Relaxed structures: I4/mmm In(101) on P63/mmc CuS(0001)

9 cells of In(101) on 7 of CuS(0001), with [1-1-1] along [5-4-10]; the film is strained by +0.1% and −0.5% in the plane and +0.5% along its normal. The learned potential PET-MAD placed the film on the substrate, for up to three pairs of terminations. DFT then relaxed up to 6 Å on each side of the interface, with the rest of the substrate held and the rest of the film rigid, and the same atoms of each slab alone.

The interface (Cu42In45S42), relaxed in r2SCAN+rVV10:
129
Lattice="-1.8775 9.7557 0 -7.5099 -6.5038 0 0 0 40.32" pbc="T T F"
Cu -7.516 -4.341 6.731
S -7.516 -2.173 6.746
S -3.761 -2.173 6.746
Cu -5.638 -1.089 6.731
Cu -1.883 -1.089 6.731
S -5.638 1.079 6.746
S -1.883 1.079 6.746
Cu -7.516 2.163 6.731
Cu -3.761 2.163 6.731
S -7.516 4.331 6.746
S -3.761 4.331 6.746
Cu -5.638 5.415 6.731
Cu -1.883 5.415 6.731
S -1.883 7.582 6.746
Cu -7.507 -2.171 9.022
Cu -3.752 -2.171 9.022
Cu -5.629 1.081 9.022
Cu -1.874 1.081 9.022
Cu -7.507 4.333 9.022
Cu -3.752 4.333 9.022
Cu -1.874 7.585 9.022
S -5.631 -3.256 9.762
S -7.508 -0.004 9.762
S -3.753 -0.004 9.762
S -9.386 3.248 9.762
S -5.631 3.248 9.762
S -1.876 3.248 9.762
S -3.753 6.5 9.762
S -5.632 -3.252 11.859
S -7.51 0 11.859
S -3.755 0 11.859
S 0 0 11.859
S -5.632 3.252 11.859
S -1.877 3.252 11.859
S -3.755 6.504 11.859
Cu -7.51 -4.336 12.554
Cu -5.632 -1.084 12.554
Cu -1.877 -1.084 12.554
Cu -7.51 2.168 12.554
Cu -3.755 2.168 12.554
Cu -5.632 5.42 12.554
Cu -1.877 5.42 12.554
S -7.51 -4.336 14.878
Cu -7.51 -2.168 14.878
Cu -3.755 -2.168 14.878
S -5.632 -1.084 14.878
S -1.877 -1.084 14.878
Cu -5.632 1.084 14.878
Cu -1.877 1.084 14.878
S -7.51 2.168 14.878
S -3.755 2.168 14.878
Cu -7.51 4.336 14.878
Cu -3.755 4.336 14.878
S -5.632 5.42 14.878
S -1.877 5.42 14.878
Cu -1.877 7.588 14.878
Cu -7.549 -4.351 17.197
Cu -5.652 -1.071 17.202
Cu -1.91 -1.089 17.199
Cu -7.524 2.174 17.198
Cu -3.783 2.166 17.212
Cu -5.64 5.406 17.202
Cu -1.9 5.422 17.197
S -5.66 -3.253 17.822
S -7.537 0.012 17.865
S -3.776 -0.002 17.902
S -0.031 -0.008 17.861
S -5.661 3.255 17.911
S -1.9 3.264 17.886
S -3.776 6.507 17.873
S -5.654 -3.257 19.95
S -7.556 -0.002 20.008
S -3.751 -0.017 20.047
S -1.892 3.275 20.023
S -3.773 6.52 20.022
S -1.888 9.734 20.004
S -5.67 3.237 20.058
Cu -5.654 1.044 20.592
Cu -1.867 1.098 20.592
Cu -3.786 4.345 20.591
Cu -7.512 -2.167 20.756
Cu -3.78 -2.197 20.768
Cu -7.546 4.334 20.756
Cu -1.909 7.583 20.831
In -7.381 -4.137 22.65
In -5.581 -1.412 22.676
In -6.024 5.469 22.743
In -1.183 5.752 22.816
In -8.307 2.611 22.861
In -3.82 7.83 22.882
In -2.491 1 23.183
In -5.524 1.556 23.2
In -3.476 3.9 23.226
In -6.197 -4.734 25.482
In -3.734 -2.586 25.544
In -6.883 -1.587 25.515
In -1.022 -0.464 25.574
In -2.552 6.069 25.601
In -4.27 0.501 25.738
In -7.43 1.606 25.656
In -1.766 2.784 25.659
In -5.131 3.934 25.692
In -5.6 -3.124 28.222
In -3.096 -0.956 28.222
In -6.226 0.128 28.222
In -0.593 1.212 28.222
In -3.722 2.296 28.222
In -6.851 3.38 28.222
In -1.219 4.464 28.222
In -4.348 5.548 28.222
In -1.845 7.715 28.222
In -7.491 -3.476 30.863
In -4.987 -1.308 30.863
In -8.116 -0.224 30.863
In -2.484 0.86 30.863
In -5.613 1.944 30.863
In -8.742 3.028 30.863
In -3.11 4.112 30.863
In -6.239 5.196 30.863
In -3.736 7.364 30.863
In -6.247 -4.904 33.574
In -3.744 -2.736 33.574
In -6.873 -1.652 33.574
In -1.241 -0.568 33.574
In -4.37 0.516 33.574
In -7.499 1.6 33.574
In -1.867 2.684 33.574
In -4.996 3.768 33.574
In -2.493 5.936 33.574

The strained slab of I4/mmm In(101) alone (In45), relaxed in r2SCAN+rVV10:
45
Lattice="-1.8775 9.7557 0 -7.5099 -6.5038 0 0 0 24" pbc="T T F"
In -7.6 -3.645 6.687
In -5.096 -1.479 6.687
In -8.235 -0.402 6.686
In -2.59 0.682 6.687
In -5.729 1.764 6.685
In -8.846 2.861 6.689
In -3.227 3.926 6.684
In -6.344 5.029 6.688
In -3.841 7.19 6.688
In -6.249 -4.782 9.384
In -3.745 -2.616 9.384
In -6.876 -1.532 9.383
In -1.241 -0.448 9.385
In -4.372 0.634 9.382
In -7.5 1.72 9.384
In -1.87 2.803 9.383
In -4.998 3.887 9.383
In -2.495 6.055 9.384
In -5.679 -3.082 11.987
In -3.176 -0.914 11.987
In -6.305 0.17 11.987
In -0.673 1.254 11.987
In -3.802 2.338 11.987
In -6.931 3.421 11.987
In -1.298 4.505 11.987
In -4.428 5.589 11.987
In -1.924 7.757 11.987
In -7.57 -3.434 14.629
In -5.067 -1.266 14.629
In -8.196 -0.182 14.629
In -2.563 0.902 14.629
In -5.693 1.986 14.629
In -8.822 3.07 14.629
In -3.189 4.154 14.629
In -6.318 5.238 14.629
In -3.815 7.406 14.629
In -6.327 -4.862 17.339
In -3.824 -2.694 17.339
In -6.953 -1.61 17.339
In -1.32 -0.526 17.339
In -4.449 0.558 17.339
In -7.579 1.642 17.339
In -1.946 2.726 17.339
In -5.075 3.81 17.339
In -2.572 5.978 17.339

The interface (Cu42In45S42), relaxed in r2SCAN+rVV10:
129
Lattice="-1.8775 9.7557 0 -7.5099 -6.5038 0 0 0 40.32" pbc="T T F"
Cu -7.535 -4.348 6.674
Cu -5.657 -1.096 6.674
Cu -1.903 -1.096 6.674
Cu -7.535 2.156 6.674
Cu -3.78 2.156 6.674
Cu -5.657 5.407 6.674
Cu -1.903 5.407 6.674
S -5.656 -3.265 6.872
S -7.534 -0.014 6.872
S -3.779 -0.014 6.872
S -0.024 -0.013 6.872
S -5.656 3.238 6.872
S -1.901 3.238 6.872
S -3.779 6.49 6.872
S -5.655 -3.251 9.059
S -7.533 0.001 9.059
S -3.778 0.001 9.059
S -0.023 0.001 9.059
S -5.655 3.253 9.059
S -1.9 3.253 9.059
S -3.778 6.505 9.059
Cu -7.534 -2.167 9.746
Cu -3.779 -2.167 9.746
Cu -5.657 1.084 9.746
Cu -1.902 1.084 9.746
Cu -7.534 4.336 9.746
Cu -3.779 4.336 9.746
Cu -1.902 7.588 9.746
Cu -7.51 -4.336 12.054
S -7.51 -2.168 12.054
S -3.755 -2.168 12.054
Cu -5.632 -1.084 12.054
Cu -1.877 -1.084 12.054
S -5.632 1.084 12.054
S -1.877 1.084 12.054
Cu -7.51 2.168 12.054
Cu -3.755 2.168 12.054
S -7.51 4.336 12.054
S -3.755 4.336 12.054
Cu -5.632 5.42 12.054
Cu -1.877 5.42 12.054
S -1.877 7.588 12.054
Cu -7.51 -2.168 14.377
Cu -3.755 -2.168 14.377
Cu -5.632 1.084 14.377
Cu -1.877 1.084 14.377
Cu -7.51 4.336 14.377
Cu -3.755 4.336 14.377
Cu -1.877 7.588 14.377
S -5.632 -3.252 15.072
S -7.51 0 15.072
S -3.755 0 15.072
S 0 0 15.072
S -5.632 3.252 15.072
S -1.877 3.252 15.072
S -3.755 6.504 15.072
S -7.507 -6.5 17.176
S -5.636 -3.254 17.174
S -7.506 0 17.177
S -3.748 -0.012 17.175
S -5.628 3.245 17.172
S -1.878 3.237 17.174
S -3.742 6.502 17.171
Cu -5.628 5.42 17.812
Cu -1.872 5.401 17.837
Cu -7.509 -4.338 17.889
Cu -5.63 -1.086 17.859
Cu -1.869 -1.092 17.871
Cu -7.513 2.171 17.864
Cu -3.761 2.154 17.86
S -5.688 -1.109 20.12
S -1.876 -1.088 20.141
S -7.486 2.139 20.142
S -3.799 2.109 20.13
S -5.65 5.405 20.107
S -1.891 5.395 20.107
S -7.532 -4.267 20.155
Cu -1.862 1.091 20.342
Cu -7.566 4.321 20.3
Cu -3.772 -2.158 20.352
Cu -3.765 4.279 20.396
Cu -1.875 7.563 20.416
Cu -7.544 -2.135 20.822
Cu -5.639 1.021 20.755
In -4.138 -0.796 22.75
In -7.322 0.02 22.754
In -2.19 4.299 22.799
In -5.339 5.605 22.81
In -4.792 2.434 22.931
In -7.922 3.311 22.853
In -6.485 -3.211 23.042
In -1.601 1.115 23.041
In -2.903 7.598 22.97
In -2.852 -2.177 25.639
In -5.938 -1.116 25.567
In -3.524 1.078 25.643
In -6.669 2.095 25.601
In -0.92 3.154 25.648
In -1.569 6.372 25.623
In -5.286 -4.416 25.701
In -0.343 -0.095 25.691
In -4.082 4.3 25.661
In -7.244 -4.77 28.252
In -4.741 -2.602 28.252
In -7.87 -1.518 28.252
In -2.238 -0.434 28.252
In -5.367 0.65 28.252
In -8.496 1.734 28.252
In -2.864 2.818 28.252
In -5.993 3.901 28.252
In -3.49 6.069 28.252
In -6.632 -2.954 30.893
In -4.129 -0.786 30.893
In -7.258 0.298 30.893
In -1.625 1.382 30.893
In -4.755 2.466 30.893
In -7.884 3.55 30.893
In -2.251 4.634 30.893
In -5.38 5.718 30.893
In -2.877 7.886 30.893
In -5.389 -4.382 33.604
In -2.886 -2.214 33.604
In -6.015 -1.13 33.604
In -0.382 -0.046 33.604
In -3.511 1.038 33.604
In -6.641 2.122 33.604
In -1.008 3.206 33.604
In -4.137 4.29 33.604
In -1.634 6.458 33.604
